Relaxed crystal structures

Hf2PTe2 (R-3m), relaxed in HSE06+D3:
{"group": "R-3m", "cell": {"a": 3.74, "c": 28.36}, "sites": [["Hf", "6c", 0, 0, 0.3833], ["P", "3a", 0, 0, 0], ["Te", "6c", 0, 0, 0.2181]]}

Lu2Po2S (R-3m), relaxed in HSE06+D3:
{"group": "R-3m", "cell": {"a": 4.05, "c": 29.649}, "sites": [["Lu", "6c", 0, 0, 0.3874], ["S", "3a", 0, 0, 0], ["Po", "6c", 0, 0, 0.218]]}

Lu2Po2Te (R-3m), relaxed in HSE06+D3:
{"group": "R-3m", "cell": {"a": 4.249, "c": 30.963}, "sites": [["Lu", "6c", 0, 0, 0.3956], ["Te", "3a", 0, 0, 0], ["Po", "6c", 0, 0, 0.2166]]}

Th2CTe2 (R-3m), relaxed in HSE06+D3:
{"group": "R-3m", "cell": {"a": 3.975, "c": 29.327}, "sites": [["Th", "6c", 0, 0, 0.3831], ["C", "3a", 0, 0, 0], ["Te", "6c", 0, 0, 0.2133]]}

Y2Po2Te (R-3m), relaxed in HSE06+D3:
{"group": "R-3m", "cell": {"a": 4.313, "c": 31.103}, "sites": [["Y", "6c", 0, 0, 0.3959], ["Te", "3a", 0, 0, 0], ["Po", "6c", 0, 0, 0.2158]]}

Lu2Po3 (R-3m), relaxed in HSE06+D3:
{"group": "R-3m", "cell": {"a": 4.285, "c": 31.323}, "sites": [["Lu", "6c", 0, 0, 0.3975], ["Po", "3a", 0, 0, 0], ["Po", "6c", 0, 0, 0.2159]]}

K2ThBi2 (R-3m), relaxed in r2SCAN+rVV10:
{"group": "R-3m", "cell": {"a": 4.829, "c": 29.787}, "sites": [["Th", "3a", 0, 0, 0], ["K", "6c", 0, 0, 0.1278], ["Bi", "6c", 0, 0, 0.2734]]}

Lu2Po2Se (R-3m), relaxed in r2SCAN+rVV10:
{"group": "R-3m", "cell": {"a": 4.187, "c": 30.987}, "sites": [["Lu", "6c", 0, 0, 0.3896], ["Se", "3a", 0, 0, 0], ["Po", "6c", 0, 0, 0.2206]]}
